Relaxed structures: I-42m V3S(110) on P63/mmc Dy(10-10)

4 cells of V3S(110) on 6 of Dy(10-10), with [001] along [2-42-3]; the film is strained by +4.4% and −3.5% in the plane and −0.2% along its normal. The learned potential PET-MAD placed the film on the substrate, for up to three pairs of terminations. DFT then relaxed up to 6 Å on each side of the interface, with the rest of the substrate held and the rest of the film rigid, and the same atoms of each slab alone.

The interface (48 Dy, 32 S and 96 V atoms), relaxed in r2SCAN+rVV10:
176
Lattice="7.2398 5.5633 0 -7.2398 11.1267 0 0 0 38.4" pbc="T T F"
Dy -1.824 4.171 7.349
Dy 1.796 4.171 7.349
Dy 5.415 4.171 7.349
Dy -5.444 9.735 7.349
Dy -1.824 9.735 7.349
Dy 1.796 9.735 7.349
Dy -0.016 1.386 8.458
Dy -3.635 6.949 8.458
Dy -0.016 6.949 8.458
Dy 3.604 6.949 8.458
Dy -3.635 12.512 8.458
Dy -0.016 12.513 8.458
Dy -0.007 4.171 10.435
Dy 3.613 4.171 10.435
Dy -3.627 9.734 10.435
Dy -0.007 9.734 10.435
Dy 3.613 9.734 10.435
Dy -0.007 15.298 10.435
Dy 1.806 1.388 11.517
Dy -1.814 6.952 11.517
Dy 1.806 6.952 11.517
Dy 5.426 6.952 11.517
Dy -1.814 12.515 11.517
Dy 1.806 12.515 11.517
Dy -5.378 9.709 13.602
Dy 1.782 9.741 13.619
Dy -1.829 4.191 13.654
Dy 1.788 4.232 13.66
Dy 5.388 4.207 13.729
Dy -1.807 9.701 13.74
Dy -0.055 12.493 14.517
Dy 0.061 1.484 14.587
Dy -0.031 6.951 14.563
Dy 3.605 7.043 14.596
Dy -3.614 6.894 14.678
Dy -3.668 12.491 14.668
Dy 0.34 15.19 16.457
Dy 3.187 3.872 16.746
Dy 0.212 10.023 16.689
Dy -0.228 4.057 16.879
Dy -3.361 10.248 17.265
Dy 5.106 6.34 17.363
Dy 1.681 6.83 17.456
Dy -1.552 7.326 17.617
Dy 3.689 9.597 17.56
Dy 2.213 12.637 17.552
Dy -1.549 13.237 17.813
Dy 1.165 1.017 17.888
S -1.192 9.66 19.057
V 1.004 9.026 19.565
V -4.286 13.22 19.641
V -0.768 15.906 19.61
V 2.254 4.683 19.676
V -5.899 9.179 19.659
V -0.421 4.925 19.806
V -2.697 6.169 19.762
V 5.872 7.536 19.797
V 0.377 11.482 19.817
S 0.772 2.868 19.944
V 3.225 7.644 19.943
S 4.383 5.637 20.03
V -3.204 8.792 19.974
S -4.366 10.882 20.04
S 1.068 6.731 20.144
V -2.125 11.565 20.102
S -2.526 3.907 20.189
S 2.465 12.627 20.192
S -0.648 13.585 20.307
V -1.038 7.72 20.775
V 2.637 10.346 20.809
V -2.76 14.485 20.767
V 0.848 0.658 20.923
V -0.595 2.945 21.998
V 2.988 5.726 22.039
V 1.977 3.176 22.064
V -2.042 5.321 22.13
V 0.458 5.532 22.074
V 5.583 5.945 22.078
V 1.536 8.111 22.098
V 4.091 8.31 22.131
V -4.971 9.722 22.091
V 0.133 10.133 22.058
V -3.898 12.282 22.124
V 1.166 12.751 22.104
V -0.237 15.067 22.122
V -3.449 7.321 22.163
V -2.531 9.932 22.182
V -1.316 12.423 22.197
V 0.757 0.712 23.313
V 4.372 3.466 23.29
V -1.064 7.675 23.28
V 2.532 10.42 23.308
S 0.672 2.992 23.993
S 4.291 5.766 24.002
S 0.953 6.75 23.996
S 4.559 9.541 24.036
S -1.125 9.943 24.042
S -4.451 10.915 24.005
S 2.466 12.692 24.048
S -0.85 13.724 24.041
V 2.223 4.767 24.438
V 5.844 7.555 24.441
V -0.59 4.995 24.451
V 3.017 7.769 24.457
V -3.222 8.925 24.453
V 0.411 11.729 24.463
V -2.409 11.956 24.478
V 1.23 14.75 24.457
V 2.627 2.034 24.764
V 6.247 4.816 24.764
V -2.803 6.207 24.764
V 0.817 8.989 24.764
V 0.813 0.648 26.078
V 4.433 3.43 26.078
V -0.996 7.602 26.078
V 2.623 10.384 26.078
V 0.398 3.381 26.363
V 4.018 6.162 26.363
V 1.196 6.388 26.37
V 4.816 9.169 26.37
V -1.412 10.335 26.363
V -4.234 10.56 26.37
V 2.208 13.117 26.363
V -0.614 13.342 26.37
S 2.468 4.372 26.755
S -0.884 5.367 26.77
S 6.088 7.154 26.755
S 2.736 8.149 26.77
S -2.962 8.544 26.755
S 0.658 11.326 26.755
S -2.694 12.322 26.77
S 0.926 15.103 26.77
V 2.514 2.088 27.489
V 6.134 4.87 27.489
V -2.916 6.261 27.489
V 0.704 9.042 27.489
V 0.085 1.789 28.727
V -1.345 4.213 28.696
V 1.174 4.358 28.703
V 3.704 4.57 28.727
V -0.298 6.692 28.687
V 2.274 6.995 28.696
V 4.794 7.14 28.703
V -4.256 8.53 28.703
V -1.725 8.743 28.727
V 3.322 9.473 28.687
V -5.727 10.864 28.687
V -3.155 11.167 28.696
V -0.636 11.312 28.703
V 1.894 11.525 28.727
V -2.107 13.646 28.687
V 0.464 13.949 28.696
V 2.591 2.074 29.949
V 6.211 4.856 29.949
V -2.838 6.247 29.949
V 0.781 9.029 29.949
V 1.283 6.276 30.716
V 4.902 9.058 30.716
V -4.147 10.449 30.716
V -0.527 13.23 30.716
V 0.392 3.34 30.763
V 4.012 6.122 30.763
V -1.418 10.294 30.763
V 2.202 13.076 30.763
S -0.872 5.329 30.856
S 2.748 8.111 30.856
S -2.682 12.284 30.856
S 0.938 15.065 30.856
S 2.486 4.291 30.967
S 6.106 7.073 30.967
V -0.823 7.673 31.031
S -2.944 8.463 30.967
V 2.797 10.455 31.031
S 0.676 11.245 30.967
V -6.253 11.846 31.031
V -2.633 14.627 31.031

The strained slab of I-42m V3S(110) alone (32 S and 96 V atoms), relaxed in r2SCAN+rVV10:
128
Lattice="7.2398 5.5633 0 -7.2398 11.1267 0 0 0 25.6" pbc="T T F"
S -1.122 10.414 6.471
V 0.376 11.831 7.749
V 2.821 2.189 7.824
S 0.677 2.985 7.841
V 6.404 5.036 7.826
S 4.257 5.826 7.85
V -2.616 6.378 7.758
V -2.821 9.116 7.838
V 0.298 9.218 7.821
S 4.466 9.61 7.844
S 2.529 12.78 7.812
V 2.164 4.883 7.905
S 0.853 6.867 7.896
V 5.787 7.668 7.905
V -5.854 9.211 7.908
V -2.177 11.941 7.919
V -0.547 4.957 7.956
V 2.987 7.792 7.973
S -4.354 10.969 7.958
S -0.782 13.84 8.003
V 0.829 0.754 8.77
V 4.428 3.567 8.791
V 2.484 10.516 8.775
V -1.083 7.603 9.014
V -0.638 2.955 10.02
V 1.95 3.207 10.031
V 2.985 5.759 10.03
V 5.57 5.986 10.038
V -3.507 7.373 10.015
V 1.516 8.13 10.044
V 4.028 8.42 10.014
V -4.931 9.775 10.009
V -2.411 9.947 10.01
V 0.107 10.213 10.024
V -1.289 12.57 10.019
V 1.212 12.756 9.971
V -2.122 5.315 10.052
V 0.455 5.579 10.051
V -3.869 12.34 10.061
V -0.235 15.119 10.083
V 2.544 10.465 11.238
V 0.764 0.734 11.259
V 4.37 3.516 11.257
V -1.074 7.654 11.371
S 0.672 2.998 11.977
S 4.292 5.773 11.989
S 0.986 6.769 11.958
S 4.573 9.552 11.973
S -1.147 9.937 12.001
S -4.457 10.957 11.953
S 2.47 12.726 11.971
S -0.85 13.748 11.967
V 2.216 4.784 12.41
V -0.593 5.014 12.413
V 5.838 7.564 12.404
V 3.036 7.797 12.394
V -3.229 8.956 12.406
V 0.401 11.75 12.388
V -2.383 11.983 12.401
V 1.232 14.774 12.407
V 2.63 2.055 12.721
V 6.25 4.837 12.721
V -2.8 6.228 12.721
V 0.82 9.01 12.721
V 0.817 0.669 14.035
V 4.437 3.451 14.035
V -0.993 7.623 14.035
V 2.627 10.405 14.035
V 0.401 3.402 14.321
V 4.021 6.183 14.321
V 1.2 6.409 14.327
V 4.819 9.19 14.327
V -1.409 10.356 14.321
V -4.23 10.581 14.327
V 2.211 13.137 14.321
V -0.611 13.363 14.327
S 2.471 4.393 14.713
S -0.881 5.388 14.728
S 6.091 7.174 14.713
S 2.739 8.17 14.728
S -2.958 8.565 14.713
S 0.661 11.347 14.713
S -2.691 12.343 14.728
S 0.929 15.124 14.728
V 2.518 2.109 15.446
V 6.137 4.891 15.446
V -2.912 6.282 15.446
V 0.708 9.063 15.446
V -0.294 6.713 16.645
V 3.326 9.494 16.645
V -5.724 10.885 16.645
V -2.104 13.667 16.645
V 0.088 1.81 16.684
V -1.342 4.234 16.653
V 1.177 4.379 16.66
V 3.708 4.591 16.684
V 2.278 7.016 16.653
V 4.797 7.161 16.66
V -4.252 8.552 16.66
V -1.722 8.764 16.684
V -3.152 11.188 16.653
V -0.632 11.333 16.66
V 1.898 11.546 16.684
V 0.468 13.97 16.653
V 2.595 2.095 17.907
V 6.215 4.877 17.907
V -2.835 6.268 17.907
V 0.785 9.05 17.907
V 0.396 3.361 18.72
V 4.015 6.143 18.72
V 1.286 6.297 18.674
V 4.906 9.079 18.674
V -1.414 10.315 18.72
V -4.144 10.47 18.674
V 2.205 13.097 18.72
V -0.524 13.251 18.674
S -0.869 5.35 18.813
S 2.751 8.132 18.813
S -2.679 12.305 18.813
S 0.941 15.086 18.813
S 2.49 4.312 18.924
S 6.11 7.094 18.924
S -2.94 8.485 18.924
S 0.68 11.266 18.924
V -0.82 7.694 18.988
V 2.8 10.476 18.988
V -6.249 11.867 18.988
V -2.63 14.648 18.988
